Relaxed point defects in Nb9VO25 (I-4)

Each is one defect in a periodic cell, named by the atoms that it adds and removes. Nearby atoms may have rearranged, and its site needn't be the most stable one. Unless it was free, the lattice is the bulk crystal's, which may come from another functional.

Sb in place of one V atom (Nb27O75SbV2, charge +3, atomic moments summing to 0.8 μB), loosely relaxed in r2SCAN:
105
Lattice="0 0 -11.4544 7.895 -7.895 -5.7272 -7.895 -7.895 -5.7272" pbc="T T T"
O 0.868 -13.967 -19.158
O -2.789 -12.353 -19.079
Nb 1.527 -12.252 -19.095
O -0.228 -11.378 -19.103
Nb -1.909 -10.631 -19.113
O 4.494 -10.64 -17.287
O 1.726 -11.746 -17.207
O -2.368 -10.414 -17.165
Nb 2.724 -9.759 -17.167
Nb -4.409 -9.506 -17.16
O 0.848 -8.998 -17.186
O -5.958 -8.512 -17.157
O 3.465 -8.092 -17.143
Nb 1.663 -12.298 -15.261
O -0.132 -11.329 -15.301
Nb -1.849 -10.706 -15.28
O 2.527 -10.203 -15.262
O -1.193 -8.709 -15.297
O 3.946 -6.154 -15.291
O 0.834 -13.951 -15.242
O -2.72 -12.39 -15.164
O -3.919 -9.746 -15.249
O -2.35 -5.637 -15.21
O 1.153 -7.064 -15.148
V -0.004 -8.005 -14.326
Nb -7.811 -7.903 -13.493
O -3.593 -7.676 -13.464
O 1.894 -11.87 -13.359
O 0.782 -9.196 -13.446
O 6.103 -7.092 -13.431
Nb 4.502 -6.259 -13.4
Nb -2.944 -5.994 -13.386
O 2.419 -5.316 -13.389
O 4.476 -10.623 -13.272
O -2.255 -10.278 -13.332
Nb 2.814 -9.724 -13.316
Nb -4.415 -9.606 -13.34
O -6.061 -8.748 -13.328
O 3.429 -8.019 -13.297
O -4.474 -4.968 -13.32
O -1.741 -4.047 -13.312
O -0.9 -6.948 -13.155
O -0.178 -11.425 -11.562
O -2.813 -12.391 -11.472
Nb -1.88 -10.798 -11.47
O 7.742 -7.842 -11.505
Nb 2.079 -5.119 -11.486
O -0.603 -1.938 -11.477
O 0.778 -13.945 -11.418
Nb 1.668 -12.332 -11.44
O 2.4 -10.178 -11.424
O -3.776 -9.539 -11.445
O 1.391 -7.02 -11.397
O 3.961 -6.039 -11.439
O -2.359 -5.836 -11.424
O 0.093 -4.778 -11.421
Nb -1.644 -3.412 -11.414
O 2.498 -3.272 -11.412
Sb -0.471 -6.711 -11.243
O -0.762 -8.792 -11.015
O 0.074 -9.145 -10.026
O -4.454 -5.032 -9.805
O -6.08 -8.747 -9.675
Nb -7.832 -7.864 -9.683
O -2.358 -10.408 -9.556
Nb -4.429 -9.575 -9.572
O 3.39 -8.048 -9.571
O -0.112 -0.114 -9.589
O 1.735 -11.729 -9.54
O 4.524 -10.666 -9.487
Nb 2.92 -9.816 -9.539
O 6.056 -7.167 -9.5
Nb 4.461 -6.308 -9.502
O 2.421 -5.293 -9.51
O -1.842 -3.918 -9.52
O -0.972 -6.57 -9.419
O -3.576 -7.717 -9.328
Nb -2.881 -6.044 -9.339
O 2.364 -10.125 -7.68
O 1.207 -7.104 -7.714
Nb 1.836 -5.175 -7.664
O 0.164 -4.447 -7.658
O -3.959 -9.732 -7.622
O -1.148 -8.761 -7.632
O 3.926 -6.182 -7.621
Nb -1.611 -3.436 -7.586
O -0.767 -1.837 -7.575
O -2.638 -5.471 -7.534
O 2.827 -3.462 -7.468
V 0.022 -7.877 -6.742
O -0.801 -6.661 -5.858
Nb -7.816 -7.887 -5.849
O 6.085 -7.15 -5.76
O -3.38 -7.747 -5.686
Nb 4.452 -6.367 -5.745
O 2.305 -5.514 -5.739
O -1.746 -3.963 -5.659
Nb -2.73 -6.052 -5.63
O -4.457 -5.131 -5.557
Nb 1.921 -5.182 -3.865
O 2.822 -3.458 -3.927
O 0.233 -4.459 -3.783
Nb -1.479 -3.492 -3.756
O -0.74 -1.85 -3.794
O -0.032 -0.06 -1.951

Si in place of one O atom (Nb27O74SiV3, charge +2), loosely relaxed in r2SCAN:
105
Lattice="0 0 -11.4544 7.895 -7.895 -5.7272 -7.895 -7.895 -5.7272" pbc="T T T"
O 0.813 -13.992 -19.13
O -2.838 -12.366 -19.076
Nb 1.602 -12.343 -19.06
O -0.189 -11.388 -19.115
Nb -1.89 -10.72 -19.103
O 1.79 -11.868 -17.184
O 4.499 -10.725 -17.182
O -2.34 -10.407 -17.177
Nb 2.78 -9.757 -17.172
Nb -4.414 -9.521 -17.174
O 0.867 -9.047 -17.229
O -6.009 -8.578 -17.165
O 3.496 -8.098 -17.188
Nb -7.866 -7.913 -17.088
O -2.713 -12.435 -15.278
Nb 1.763 -12.398 -15.27
O -0.128 -11.369 -15.294
Nb -1.788 -10.69 -15.283
O 2.491 -10.26 -15.281
O -3.952 -9.757 -15.281
O -1.171 -8.736 -15.265
O 1.223 -7.148 -15.258
O 3.916 -6.135 -15.271
O -2.42 -5.554 -15.303
Nb -0.001 -15.779 -15.176
O 0.768 -13.975 -15.231
O 7.731 -7.908 -15.245
V 0.039 -7.95 -14.338
O -3.42 -7.733 -13.495
O 1.789 -11.844 -13.353
O 4.46 -10.708 -13.4
O -2.306 -10.392 -13.367
Nb 2.766 -9.769 -13.369
Nb -4.381 -9.476 -13.367
O 0.83 -9.119 -13.384
O -6.042 -8.667 -13.358
O 3.453 -8.089 -13.355
O -0.74 -6.716 -13.355
Nb 4.423 -6.292 -13.359
Nb -2.797 -6 -13.438
O 2.264 -5.494 -13.35
O -4.46 -5.108 -13.398
O -1.774 -4.012 -13.363
O 6.05 -7.089 -13.333
Nb 1.646 -12.353 -11.479
Nb -1.838 -10.656 -11.455
O -3.92 -9.631 -11.45
O -1.33 -8.595 -11.485
O -2.422 -5.78 -11.462
Nb 1.87 -5.11 -11.473
O 0.033 -4.786 -11.492
Nb -1.624 -3.472 -11.451
O 2.562 -3.368 -11.464
O 0.725 -13.941 -11.448
O -2.746 -12.35 -11.437
O -0.13 -11.254 -11.418
O 2.508 -10.24 -11.444
O 7.762 -7.856 -11.425
V -0.819 -6.997 -11.368
O 3.849 -6.125 -11.449
O -0.64 -1.944 -11.436
O 1.113 -7.115 -11.051
O -1.739 -4.047 -9.556
O 1.782 -11.751 -9.542
O -2.312 -10.357 -9.539
Nb 2.789 -9.914 -9.542
Nb -4.461 -9.579 -9.547
O -6.057 -8.671 -9.532
O 3.042 -7.917 -9.536
Si 1.242 -7.802 -9.503
O 5.927 -7.316 -9.547
O -0.7 -6.822 -9.525
Nb 4.434 -6.265 -9.532
Nb -2.633 -6.191 -9.475
O 2.335 -5.314 -9.523
O -4.415 -5.186 -9.539
O 4.643 -10.306 -9.399
O -3.457 -7.803 -9.408
O 1.189 -7.138 -7.896
Nb -1.653 -3.485 -7.656
O 2.46 -10.251 -7.622
O -3.949 -9.743 -7.617
O -1.165 -8.743 -7.566
O 7.72 -7.933 -7.597
O 3.914 -6.122 -7.627
O -2.437 -5.588 -7.589
Nb 1.896 -5.024 -7.618
O 0.168 -4.463 -7.578
O -0.763 -1.873 -7.648
O 2.799 -3.398 -7.546
Nb 0.012 -0.043 -7.544
V 0.009 -7.907 -6.711
O -0.759 -6.711 -5.787
O -3.409 -7.759 -5.714
O 6.043 -7.139 -5.722
Nb 4.457 -6.258 -5.724
Nb -2.749 -6.055 -5.722
O 2.277 -5.532 -5.742
O -4.483 -5.156 -5.672
O -1.832 -3.928 -5.709
O -0.575 -1.919 -3.869
Nb 1.846 -5.19 -3.838
O 0.162 -4.507 -3.816
O 2.772 -3.484 -3.833
Nb -1.578 -3.433 -3.828

Si in place of one O atom (Nb27O74SiV3, charge +4), loosely relaxed in r2SCAN:
105
Lattice="0 0 -11.4544 7.895 -7.895 -5.7272 -7.895 -7.895 -5.7272" pbc="T T T"
O -0.012 -15.689 -20.958
O 0.843 -13.973 -19.111
O -2.819 -12.395 -19.112
Nb 1.53 -12.297 -19.079
O -0.217 -11.382 -19.071
Nb -1.951 -10.769 -19.111
O 1.772 -11.809 -17.181
O 4.54 -10.762 -17.238
O -2.299 -10.328 -17.215
Nb 2.854 -9.805 -17.167
Nb -4.42 -9.491 -17.194
O -6.037 -8.652 -17.176
O 3.49 -8.104 -17.182
O 0.005 -15.651 -17.143
O 0.886 -9.136 -16.995
O -2.803 -12.376 -15.307
Nb 1.611 -12.319 -15.274
O -0.165 -11.362 -15.292
Nb -1.87 -10.709 -15.299
O 2.601 -10.285 -15.263
O -3.92 -9.708 -15.298
O -1.214 -8.713 -15.323
O 1.15 -7.065 -15.336
O 3.93 -6.153 -15.29
O -2.472 -5.567 -15.266
O 0.829 -13.959 -15.25
V 0.014 -7.956 -14.429
O 0.828 -9.139 -13.552
O -3.486 -7.702 -13.463
O 1.81 -11.84 -13.36
O -2.292 -10.355 -13.38
Nb -4.393 -9.489 -13.382
O -6.057 -8.728 -13.353
O 3.434 -8.099 -13.356
O 6.055 -7.144 -13.355
O -0.805 -6.754 -13.353
Nb 4.412 -6.372 -13.387
Nb -2.892 -5.966 -13.41
O 2.315 -5.471 -13.383
O -1.744 -4.042 -13.354
O 0.035 -15.674 -13.322
O 4.493 -10.714 -13.318
Nb 2.792 -9.816 -13.34
O -4.463 -5.027 -13.278
O -2.736 -12.38 -11.452
O -0.144 -11.292 -11.468
Nb -1.85 -10.69 -11.476
O -3.884 -9.642 -11.476
O -1.131 -8.637 -11.491
O 1.128 -7.158 -11.476
V -0.542 -7.072 -11.518
O 3.898 -6.128 -11.47
O -2.257 -5.87 -11.456
Nb 1.942 -5.111 -11.471
O 0.114 -4.75 -11.477
Nb -1.556 -3.495 -11.453
O 2.69 -3.404 -11.47
O 0.779 -13.936 -11.411
Nb 1.627 -12.328 -11.436
O 2.4 -10.165 -11.429
O -0.641 -1.923 -11.442
Nb 0.005 -0.005 -11.341
O -4.435 -5.136 -9.663
O -2.26 -10.313 -9.559
Nb -4.429 -9.553 -9.574
O -6.071 -8.748 -9.57
O 3.381 -8.052 -9.557
O -0.733 -6.856 -9.61
Nb 4.435 -6.307 -9.552
O -1.755 -4.039 -9.56
O 1.761 -11.767 -9.523
O 4.491 -10.671 -9.49
Nb 2.854 -9.801 -9.53
O -3.442 -7.763 -9.451
O 6.039 -7.167 -9.537
Nb -2.833 -6.054 -9.489
O 2.285 -5.486 -9.549
Nb -7.88 -7.908 -9.434
Si 0.222 -8.067 -8.927
O -0.842 -8.729 -7.696
Nb 1.912 -5.068 -7.651
O 2.399 -10.145 -7.631
O -3.902 -9.703 -7.645
O 1.101 -7.227 -7.641
O 3.919 -6.133 -7.648
O -2.46 -5.596 -7.63
O 0.178 -4.503 -7.625
Nb -1.605 -3.49 -7.643
O 2.805 -3.435 -7.643
O -0.75 -1.864 -7.646
Nb 0.019 -0.038 -7.522
V 0.053 -7.916 -6.361
O -3.462 -7.717 -5.752
O 6.045 -7.189 -5.754
O 2.322 -5.493 -5.757
O -0.858 -6.648 -5.687
Nb 4.45 -6.289 -5.749
Nb -2.797 -6.023 -5.716
O -4.452 -5.051 -5.692
O -1.756 -3.966 -5.713
O 2.868 -3.48 -3.854
Nb 1.901 -5.147 -3.841
O 0.214 -4.427 -3.806
Nb -1.55 -3.494 -3.818
O -0.774 -1.84 -3.795

Si in place of one O atom (Nb27O74SiV3, charge +3, atomic moments summing to 0.9 μB), loosely relaxed in r2SCAN:
105
Lattice="0 0 -11.4544 7.895 -7.895 -5.7272 -7.895 -7.895 -5.7272" pbc="T T T"
O 0.851 -13.988 -19.106
O -2.816 -12.399 -19.087
Nb 1.544 -12.294 -19.072
O -0.213 -11.399 -19.087
Nb -1.952 -10.773 -19.107
O 1.772 -11.818 -17.184
O 4.558 -10.741 -17.237
O -2.304 -10.326 -17.216
Nb 2.878 -9.749 -17.168
Nb -4.434 -9.467 -17.192
O -6.031 -8.599 -17.152
O 3.524 -8.083 -17.184
Nb 7.861 -7.892 -17.052
O 0.896 -9.128 -17.003
O 0.843 -13.974 -15.262
O -2.806 -12.382 -15.339
Nb 1.637 -12.317 -15.281
O -0.163 -11.387 -15.29
Nb -1.869 -10.722 -15.304
O 2.598 -10.282 -15.266
O -3.933 -9.71 -15.302
O -1.208 -8.738 -15.333
O 1.17 -7.096 -15.293
O 3.934 -6.135 -15.288
O -2.484 -5.568 -15.269
O 7.776 -7.881 -15.217
V 0.002 -7.99 -14.407
O 0.808 -9.182 -13.518
O -3.509 -7.707 -13.474
O 1.814 -11.854 -13.361
O -2.323 -10.38 -13.403
Nb -4.384 -9.517 -13.381
O 3.411 -8.092 -13.357
O 6.053 -7.141 -13.371
O -0.837 -6.799 -13.397
Nb 4.421 -6.374 -13.395
Nb -2.881 -5.986 -13.41
O 2.337 -5.423 -13.391
O -1.734 -4.044 -13.358
O 4.494 -10.696 -13.319
Nb 2.78 -9.81 -13.343
O -6.047 -8.714 -13.316
O -4.458 -5.032 -13.287
Nb -7.845 -7.932 -13.233
O -2.724 -12.308 -11.461
O -0.129 -11.291 -11.457
Nb -1.743 -10.449 -11.479
O -3.883 -9.638 -11.48
O -1.167 -8.644 -11.488
O 1.215 -7.097 -11.508
V -0.456 -6.945 -11.506
O 3.905 -6.125 -11.47
O -2.281 -5.835 -11.459
Nb 1.972 -5.101 -11.473
O 0.111 -4.802 -11.479
Nb -1.559 -3.498 -11.454
O 2.658 -3.368 -11.466
O 0.786 -13.956 -11.4
Nb 1.617 -12.333 -11.435
O 2.409 -10.177 -11.427
O 7.745 -7.821 -11.412
O -0.603 -1.951 -11.441
O -4.428 -5.138 -9.657
Nb -4.429 -9.598 -9.576
O -6.056 -8.73 -9.599
O 3.368 -8.051 -9.57
O -0.758 -6.876 -9.565
O -1.746 -4.037 -9.559
O 1.773 -11.777 -9.521
O 4.499 -10.656 -9.488
O -2.295 -10.337 -9.539
Nb 2.855 -9.802 -9.53
O 6.043 -7.165 -9.483
Nb 4.445 -6.313 -9.538
Nb -2.815 -6.08 -9.492
O 2.29 -5.466 -9.546
Nb -7.842 -7.9 -9.427
O -3.46 -7.767 -9.447
Si 0.19 -8.096 -8.949
O -0.855 -8.756 -7.692
O 1.094 -7.255 -7.66
O 3.909 -6.116 -7.656
Nb 1.899 -5.087 -7.652
O 2.407 -10.147 -7.63
O -3.922 -9.711 -7.642
O 7.872 -7.888 -7.594
O -2.469 -5.595 -7.631
O 0.162 -4.537 -7.615
Nb -1.608 -3.484 -7.646
O 2.756 -3.429 -7.64
O -0.721 -1.885 -7.639
V 0.048 -7.927 -6.377
O -3.436 -7.715 -5.759
O 6.059 -7.132 -5.767
Nb 4.501 -6.123 -5.75
O 2.326 -5.505 -5.759
O -0.841 -6.655 -5.688
Nb -2.793 -6.013 -5.717
O -4.457 -5.061 -5.695
O -1.763 -3.969 -5.714
O 2.818 -3.48 -3.877
Nb 1.882 -5.195 -3.843
O 0.199 -4.47 -3.817
Nb -1.544 -3.49 -3.818
O -0.739 -1.861 -3.81

Ti in place of one Nb atom (Nb26O75TiV3, charge +1), loosely relaxed in r2SCAN:
105
Lattice="0 0 -11.4544 7.895 -7.895 -5.7272 -7.895 -7.895 -5.7272" pbc="T T T"
O 0.131 -15.494 -21.067
Nb 0.005 -15.746 -19.074
O -2.785 -12.348 -19.072
Nb 1.678 -12.306 -19.091
O -0.164 -11.332 -19.096
Nb -1.838 -10.654 -19.13
O 0.808 -13.922 -19.01
O -0.001 -15.762 -17.175
O 1.802 -11.77 -17.176
O 4.444 -10.697 -17.195
O -2.323 -10.362 -17.193
Nb -4.45 -9.624 -17.197
O 0.806 -9.073 -17.199
O -6.102 -8.796 -17.204
O 3.514 -8.069 -17.156
Nb 2.714 -9.701 -17.144
O 0.815 -13.928 -15.322
O -2.785 -12.342 -15.253
O -0.161 -11.338 -15.323
Nb -1.826 -10.639 -15.312
O 2.489 -10.18 -15.269
O -3.929 -9.679 -15.277
O 3.91 -6.13 -15.286
O -2.506 -5.574 -15.279
Nb 0.006 -15.744 -15.206
Nb 1.68 -12.307 -15.239
O -1.204 -8.703 -15.226
O 1.165 -7.09 -15.241
V -0.013 -7.897 -14.292
O 1.754 -11.758 -13.359
O 4.451 -10.667 -13.408
O -2.328 -10.393 -13.37
Nb -4.461 -9.581 -13.386
O 0.813 -9.084 -13.373
O -6.091 -8.724 -13.415
O -3.483 -7.746 -13.356
O 6.053 -7.11 -13.434
O -0.83 -6.708 -13.366
Nb 4.431 -6.226 -13.392
Nb -2.776 -6.085 -13.37
O 2.301 -5.416 -13.383
O -4.439 -5.091 -13.382
O -1.771 -3.994 -13.374
O 0.125 -15.514 -13.283
Nb 2.752 -9.72 -13.346
O 3.446 -8.045 -13.329
O 1.961 -13.816 -11.45
O -0.249 -11.587 -11.468
Nb -1.879 -10.68 -11.492
O -3.919 -9.673 -11.463
O 3.922 -6.126 -11.465
O -2.495 -5.582 -11.451
Nb 1.803 -5.175 -11.503
O 0.165 -4.4 -11.486
O -2.884 -12.318 -11.424
Ti 1.563 -11.995 -11.433
O 2.505 -10.229 -11.442
O -1.148 -8.788 -11.442
O 1.179 -7.091 -11.429
Nb -1.768 -3.582 -11.441
O 2.818 -3.493 -11.433
O -0.877 -1.862 -11.401
Nb -0.057 -0.205 -11.417
V -0.008 -7.917 -10.501
O -2.327 -10.378 -9.558
Nb -4.466 -9.593 -9.557
O 0.818 -9.083 -9.566
O -0.849 -6.736 -9.589
Nb 4.435 -6.214 -9.568
O 2.301 -5.418 -9.555
O -4.437 -5.088 -9.561
O 1.752 -11.754 -9.534
O 4.455 -10.665 -9.545
Nb 2.761 -9.718 -9.488
O -6.097 -8.732 -9.542
O 3.448 -8.041 -9.521
O -3.498 -7.748 -9.519
O 6.056 -7.105 -9.529
Nb -2.781 -6.092 -9.491
O -1.772 -4.012 -9.529
Nb 1.816 -5.153 -7.675
O -0.799 -1.805 -7.737
O 2.495 -10.18 -7.613
O -3.933 -9.684 -7.645
O -1.202 -8.701 -7.613
O 1.149 -7.085 -7.617
O 3.912 -6.123 -7.641
O -2.515 -5.581 -7.613
O 0.144 -4.439 -7.618
O 2.773 -3.46 -7.609
Nb -1.665 -3.433 -7.632
V -0.023 -7.899 -6.683
O 6.146 -6.977 -5.751
Nb 4.455 -6.24 -5.752
O -3.508 -7.731 -5.711
O -0.858 -6.72 -5.737
Nb -2.749 -6.105 -5.701
O 2.301 -5.45 -5.744
O -4.636 -5.241 -5.729
O -1.864 -3.942 -5.729
Nb 1.808 -5.169 -3.875
O 0.144 -4.434 -3.903
O 2.776 -3.469 -3.811
Nb -1.661 -3.433 -3.805
O -0.802 -1.801 -3.691

Ti in place of one Nb atom (Nb26O75TiV3, charge +3), loosely relaxed in r2SCAN:
105
Lattice="0 0 -11.4544 7.895 -7.895 -5.7272 -7.895 -7.895 -5.7272" pbc="T T T"
O 0.265 -15.439 -21.189
O -2.782 -12.294 -19.054
Nb 1.679 -12.345 -19.069
O -0.151 -11.328 -19.132
O 0.811 -13.963 -18.99
Ti 7.604 -8.069 -17.261
O 1.767 -11.764 -17.199
O 4.411 -10.679 -17.202
O -2.36 -10.331 -17.192
Nb 2.699 -9.667 -17.175
Nb -4.321 -9.631 -17.172
O 0.789 -9.05 -17.22
O 3.467 -8.032 -17.186
O -6.194 -8.825 -16.726
O -6.369 -7.447 -16.201
O 0.813 -13.967 -15.372
O -2.765 -12.304 -15.295
Nb 1.684 -12.349 -15.319
O -0.138 -11.335 -15.317
Nb -1.784 -10.604 -15.277
O 2.488 -10.181 -15.302
O 1.173 -7.068 -15.258
O 3.919 -6.087 -15.299
O -2.558 -5.543 -15.314
O -3.877 -9.684 -15.248
O -1.181 -8.686 -15.247
Nb 0.013 -15.769 -15.073
V 0.008 -7.88 -14.306
O 6.135 -7.048 -13.585
Nb 2.797 -9.646 -13.453
O 1.748 -11.79 -13.412
O 4.427 -10.669 -13.372
O -2.277 -10.411 -13.356
Nb -4.448 -9.565 -13.364
O 0.846 -9.068 -13.389
O -6.088 -8.695 -13.409
O 3.514 -8.006 -13.411
O -3.462 -7.743 -13.364
O -0.823 -6.688 -13.392
Nb 4.492 -6.17 -13.417
Nb -2.757 -6.08 -13.377
O 2.334 -5.396 -13.384
O -4.454 -5.099 -13.392
O -1.816 -3.994 -13.401
Nb -7.891 -7.891 -13.186
O -0.868 -1.861 -11.56
Nb 1.758 -11.961 -11.469
O -0.222 -11.748 -11.481
Nb -1.803 -10.727 -11.491
O 2.487 -10.165 -11.469
O -3.875 -9.675 -11.47
O -1.081 -8.839 -11.457
O 3.989 -6.126 -11.485
O -2.509 -5.578 -11.473
Nb 1.782 -5.162 -11.521
O 0.13 -4.454 -11.511
Nb -1.775 -3.523 -11.473
O 2.661 -3.35 -11.484
O -2.868 -12.317 -11.433
O 7.796 -7.959 -11.39
O 1.205 -7.092 -11.442
V 0.022 -7.922 -10.515
O 4.44 -10.649 -9.621
O -2.296 -10.385 -9.573
Nb -4.451 -9.57 -9.578
O 0.855 -9.077 -9.564
O -6.092 -8.718 -9.596
O -0.84 -6.741 -9.622
Nb 4.475 -6.163 -9.582
O 2.33 -5.372 -9.591
O -4.442 -5.089 -9.6
O -1.79 -3.981 -9.558
O 1.756 -11.798 -9.536
O 3.487 -7.998 -9.474
O -3.482 -7.734 -9.541
Nb -2.755 -6.083 -9.52
Nb 2.798 -9.651 -9.448
O 6.103 -7.06 -9.423
O -0.828 -1.771 -7.826
Nb -1.8 -10.607 -7.704
O -3.955 -9.642 -7.651
O 3.905 -6.069 -7.662
Nb 1.817 -5.124 -7.705
O 0.147 -4.397 -7.661
Nb -1.66 -3.427 -7.662
O 2.503 -10.192 -7.627
O -1.212 -8.676 -7.629
O 1.118 -7.035 -7.612
O -2.544 -5.548 -7.631
O 2.778 -3.434 -7.606
O -7.608 -7.653 -7.47
V -0.054 -7.853 -6.675
O 6.079 -7.055 -5.766
O -0.946 -6.714 -5.751
Nb 4.398 -6.206 -5.768
O 2.304 -5.423 -5.754
O -4.711 -5.27 -5.776
O -1.824 -3.911 -5.752
O -3.625 -7.701 -5.719
Nb -2.855 -6.052 -5.723
Nb 1.816 -5.131 -3.873
O 0.143 -4.411 -3.891
Nb -1.663 -3.433 -3.821
O 2.789 -3.447 -3.825
O -0.817 -1.786 -3.617

Ti in place of one Nb atom (Nb26O75TiV3, charge +2, atomic moments summing to 0.8 μB), loosely relaxed in r2SCAN:
105
Lattice="0 0 -11.4544 7.895 -7.895 -5.7272 -7.895 -7.895 -5.7272" pbc="T T T"
O 0.168 -15.416 -21.063
O -2.774 -12.348 -19.077
Nb 1.654 -12.321 -19.094
O -0.163 -11.318 -19.133
Nb -1.845 -10.648 -19.141
Nb -0.015 -15.758 -18.968
O 0.779 -13.926 -18.939
O 1.798 -11.78 -17.186
O 4.464 -10.714 -17.205
O -2.323 -10.353 -17.205
Nb 2.787 -9.737 -17.16
Nb -4.465 -9.58 -17.211
O 0.831 -9.131 -17.233
O -6.102 -8.74 -17.219
O 3.513 -8.074 -17.169
O 0.801 -13.939 -15.377
O -2.786 -12.328 -15.269
Nb 1.661 -12.317 -15.263
O -0.163 -11.329 -15.313
Nb -1.83 -10.62 -15.325
O 2.488 -10.194 -15.277
O -3.936 -9.663 -15.291
O -1.196 -8.69 -15.252
O 3.906 -6.124 -15.296
O -2.551 -5.566 -15.294
O 1.185 -7.112 -15.228
Nb -0.001 -15.734 -15.072
V -0.013 -7.901 -14.289
O 6.045 -7.127 -13.458
O -2.347 -10.373 -13.384
Nb 2.752 -9.711 -13.38
Nb -4.485 -9.575 -13.408
O 0.799 -9.102 -13.375
O -6.107 -8.709 -13.433
O 3.441 -8.046 -13.352
O -0.847 -6.697 -13.395
Nb 4.436 -6.221 -13.406
Nb -2.794 -6.087 -13.359
O 2.309 -5.421 -13.387
O -4.457 -5.1 -13.395
O -1.795 -3.994 -13.367
O 1.748 -11.815 -13.348
O 4.436 -10.678 -13.349
O -3.493 -7.749 -13.347
O 0.155 -15.433 -13.22
O -0.272 -11.553 -11.481
Nb -1.928 -10.642 -11.505
O 2.428 -10.199 -11.456
O -3.941 -9.677 -11.473
O 3.919 -6.126 -11.474
Nb 1.829 -5.161 -11.509
O 0.165 -4.411 -11.497
O -2.883 -12.309 -11.437
Ti 1.511 -11.883 -11.448
O -1.165 -8.767 -11.445
O 1.157 -7.078 -11.429
O -2.504 -5.594 -11.443
Nb -1.721 -3.616 -11.421
O 2.799 -3.46 -11.446
O -0.878 -1.881 -11.273
Nb -0.091 -0.206 -11.322
V -0.018 -7.907 -10.496
O 1.735 -11.827 -9.574
O 4.435 -10.681 -9.616
O -2.351 -10.365 -9.564
Nb -4.493 -9.599 -9.559
O 0.811 -9.096 -9.577
O -0.864 -6.735 -9.57
Nb 4.443 -6.196 -9.571
O 2.311 -5.418 -9.566
O -4.452 -5.092 -9.559
Nb 2.757 -9.702 -9.491
O -6.121 -8.732 -9.523
O 3.459 -8.044 -9.522
O -3.517 -7.752 -9.53
O 6.061 -7.092 -9.506
Nb -2.8 -6.099 -9.476
O -1.802 -4.036 -9.513
O -0.799 -1.819 -7.774
O -3.931 -9.667 -7.653
O 1.216 -7.133 -7.657
O 3.91 -6.112 -7.65
Nb 1.813 -5.155 -7.686
O 2.5 -10.203 -7.635
O -1.183 -8.694 -7.62
O -2.567 -5.59 -7.577
O 0.12 -4.489 -7.641
O 2.742 -3.457 -7.624
Nb -1.67 -3.433 -7.622
V 0.061 -7.958 -6.726
O 6.132 -6.985 -5.755
Nb 4.449 -6.234 -5.76
O -5.717 -5.921 -5.767
O 2.287 -5.458 -5.751
O -3.459 -7.71 -5.705
O -0.707 -6.732 -5.724
Nb -2.526 -6.166 -5.69
O -4.619 -5.172 -5.72
O -1.802 -3.961 -5.72
O -0.047 -0.046 -5.681
Nb 1.794 -5.178 -3.878
O 0.127 -4.447 -3.88
O 2.758 -3.474 -3.813
Nb -1.674 -3.417 -3.787
O -0.825 -1.787 -3.595

Ti in place of one Nb atom (Nb26O75TiV3, atomic moments summing to 0.8 μB), loosely relaxed in r2SCAN:
105
Lattice="0 0 -11.4544 7.895 -7.895 -5.7272 -7.895 -7.895 -5.7272" pbc="T T T"
O 0.81 -13.963 -19.095
O -2.793 -12.352 -19.071
Nb 1.68 -12.326 -19.105
O -0.16 -11.371 -19.11
Nb -1.826 -10.658 -19.131
O 1.793 -11.818 -17.179
O 4.443 -10.683 -17.196
O -2.318 -10.387 -17.193
Nb -4.43 -9.565 -17.199
O 0.82 -9.073 -17.204
O -6.051 -8.694 -17.197
O 3.468 -8.064 -17.156
Nb 2.757 -9.741 -17.144
O -2.788 -12.357 -15.252
O -0.158 -11.37 -15.316
Nb -1.83 -10.663 -15.31
O 2.474 -10.214 -15.255
O -3.908 -9.682 -15.28
O -1.18 -8.725 -15.254
O 1.182 -7.091 -15.26
O 3.913 -6.131 -15.277
O -2.495 -5.583 -15.263
O 0.807 -13.964 -15.233
Nb 1.674 -12.325 -15.226
V 0.002 -7.906 -14.324
O 4.446 -10.686 -13.381
O -2.302 -10.394 -13.373
Nb -4.428 -9.58 -13.376
O 0.815 -9.091 -13.394
O -6.044 -8.693 -13.379
Nb -7.873 -7.882 -13.364
O 6.069 -7.088 -13.386
O -0.806 -6.706 -13.4
Nb 4.44 -6.237 -13.378
O 2.311 -5.421 -13.376
O -4.441 -5.119 -13.368
O -1.771 -3.969 -13.362
O 1.794 -11.834 -13.345
Nb 2.753 -9.744 -13.315
O 3.456 -8.067 -13.319
O -3.446 -7.744 -13.348
Nb -2.742 -6.075 -13.328
O -0.133 -11.391 -11.485
Nb -1.789 -10.677 -11.494
O -3.907 -9.681 -11.463
O 3.914 -6.122 -11.458
Nb 1.834 -5.145 -11.494
O 0.161 -4.441 -11.476
Nb 0.079 -15.632 -11.444
O 0.849 -13.897 -11.431
O -2.789 -12.35 -11.434
Ti 1.674 -12.258 -11.434
O 2.462 -10.237 -11.442
O -1.169 -8.729 -11.436
O 1.177 -7.084 -11.436
O -2.476 -5.595 -11.448
Nb -1.627 -3.4 -11.448
O 2.775 -3.446 -11.438
O -0.804 -1.806 -11.447
V 0.003 -7.903 -10.498
O 1.794 -11.83 -9.553
O 4.449 -10.688 -9.563
O -2.303 -10.392 -9.561
Nb -4.427 -9.578 -9.567
O 0.82 -9.085 -9.57
O -6.044 -8.694 -9.566
O 6.068 -7.093 -9.553
O -0.813 -6.706 -9.575
Nb 4.438 -6.243 -9.56
O 2.31 -5.422 -9.556
O -4.444 -5.116 -9.573
O -0.046 -0.106 -9.553
Nb 2.756 -9.75 -9.518
O 3.458 -8.07 -9.532
Nb -7.874 -7.885 -9.526
O -3.45 -7.744 -9.53
Nb -2.749 -6.073 -9.525
O -1.774 -3.969 -9.546
Nb 1.824 -5.156 -7.676
O 0.156 -4.446 -7.651
O 2.474 -10.214 -7.628
O -3.914 -9.682 -7.647
O -1.19 -8.725 -7.611
O 1.158 -7.074 -7.609
O 3.909 -6.13 -7.643
O -2.498 -5.582 -7.634
O 2.78 -3.45 -7.621
Nb -1.656 -3.45 -7.633
O -0.799 -1.845 -7.608
V -0.024 -7.892 -6.666
O -0.858 -6.711 -5.761
O -3.482 -7.73 -5.711
O 6.079 -7.064 -5.748
Nb 4.439 -6.236 -5.743
Nb -2.838 -6.025 -5.7
O 2.318 -5.418 -5.739
O -4.501 -5.096 -5.743
O -1.801 -3.991 -5.728
O -0.038 -0.069 -5.726
Nb 1.829 -5.154 -3.857
O 0.155 -4.46 -3.852
Nb -1.654 -3.456 -3.808
O 2.778 -3.451 -3.805
O -0.792 -1.852 -3.831
O -0.041 -0.108 -1.898
